Relaxed crystal structures

Cs2PdBr4 (P4/mmm), relaxed in r2SCAN+rVV10:
{"group": "P4/mmm", "cell": {"a": 7.693, "c": 4.815}, "sites": [["Cs", "2e", 0, 0.5, 0.5], ["Pd", "1a", 0, 0, 0], ["Br", "4j", 0.2261, 0.2261, 0]]}

CsAuBr4 (P21/c), relaxed in r2SCAN+rVV10:
{"group": "P2_1/c", "cell": {"a": 7.575, "b": 6.318, "c": 10.446, "beta": 122.61}, "sites": [["Cs", "2d", 0.5, 0, 0.5], ["Au", "2a", 0, 0, 0], ["Br", "4e", 0.3781, -0.009, 0.1124], ["Br", "4e", 0.0473, 0.293, 0.1709]]}

Cs2CuRhBr6 (Fm-3m), relaxed in r2SCAN+rVV10:
{"group": "Fm-3m", "cell": {"a": 10.367}, "sites": [["Cs", "8c", 0.25, 0.25, 0.25], ["Rh", "4a", 0, 0, 0], ["Cu", "4b", 0.5, 0.5, 0.5], ["Br", "24e", 0.2454, 0, 0]]}

Cs2CuIrBr6 (Fm-3m), relaxed in r2SCAN+rVV10:
{"group": "Fm-3m", "cell": {"a": 10.385}, "sites": [["Cs", "8c", 0.25, 0.25, 0.25], ["Ir", "4a", 0, 0, 0], ["Cu", "4b", 0.5, 0.5, 0.5], ["Br", "24e", 0.2442, 0, 0]]}

Cs2CuPdBr5 (P4/mmm), relaxed in r2SCAN+rVV10:
{"group": "P4/mmm", "cell": {"a": 7.526, "c": 4.887}, "sites": [["Cs", "2e", 0, 0.5, 0.5], ["Pd", "1a", 0, 0, 0], ["Cu", "1c", 0.5, 0.5, 0], ["Br", "4j", 0.2336, 0.2336, 0], ["Br", "1d", 0.5, 0.5, 0.5]]}

Cs2CuAuBr6 (P42/mnm), relaxed in r2SCAN+rVV10:
{"group": "P4_2/mnm", "cell": {"a": 7.698, "c": 10.614}, "sites": [["Cs", "4d", 0, 0.5, 0.25], ["Au", "2a", 0, 0, 0], ["Cu", "2b", 0, 0, 0.5], ["Br", "4e", 0, 0, 0.2363], ["Br", "4f", 0.2303, 0.2303, 0], ["Br", "4g", 0.2904, 0.7096, 0]]}

CsPd2Br5 (C2/c), relaxed in r2SCAN+rVV10:
{"group": "C2/c", "cell": {"a": 9.601, "b": 13.957, "c": 8.058, "beta": 116.75}, "sites": [["Cs", "4e", 0, 0.3754, 0.25], ["Pd", "4a", 0, 0, 0], ["Pd", "4c", 0.25, 0.25, 0], ["Br", "4e", 0, 0.0994, 0.25], ["Br", "8f", 0.2476, 0.0744, 0.0355], ["Br", "8f", 0.1473, 0.2321, 0.6632]]}

Cs2CuAuBr6 (I4/mmm), relaxed in r2SCAN+rVV10:
{"group": "I4/mmm", "cell": {"a": 7.514, "c": 11.108}, "sites": [["Cs", "4d", 0, 0.5, 0.25], ["Au", "2a", 0, 0, 0], ["Cu", "2b", 0, 0, 0.5], ["Br", "8h", 0.2353, 0.2353, 0], ["Br", "4e", 0, 0, 0.2926]]}

Cs2CuAuBr6 (P4/mmm), relaxed in r2SCAN+rVV10:
{"group": "P4/mmm", "cell": {"a": 7.536, "c": 11.05}, "sites": [["Cs", "4i", 0, 0.5, 0.2543], ["Au", "1a", 0, 0, 0], ["Au", "1c", 0.5, 0.5, 0], ["Cu", "1b", 0, 0, 0.5], ["Cu", "1d", 0.5, 0.5, 0.5], ["Br", "4j", 0.2332, 0.2332, 0], ["Br", "4k", 0.2737, 0.2737, 0.5], ["Br", "2g", 0, 0, 0.2928], ["Br", "2h", 0.5, 0.5, 0.2234]]}
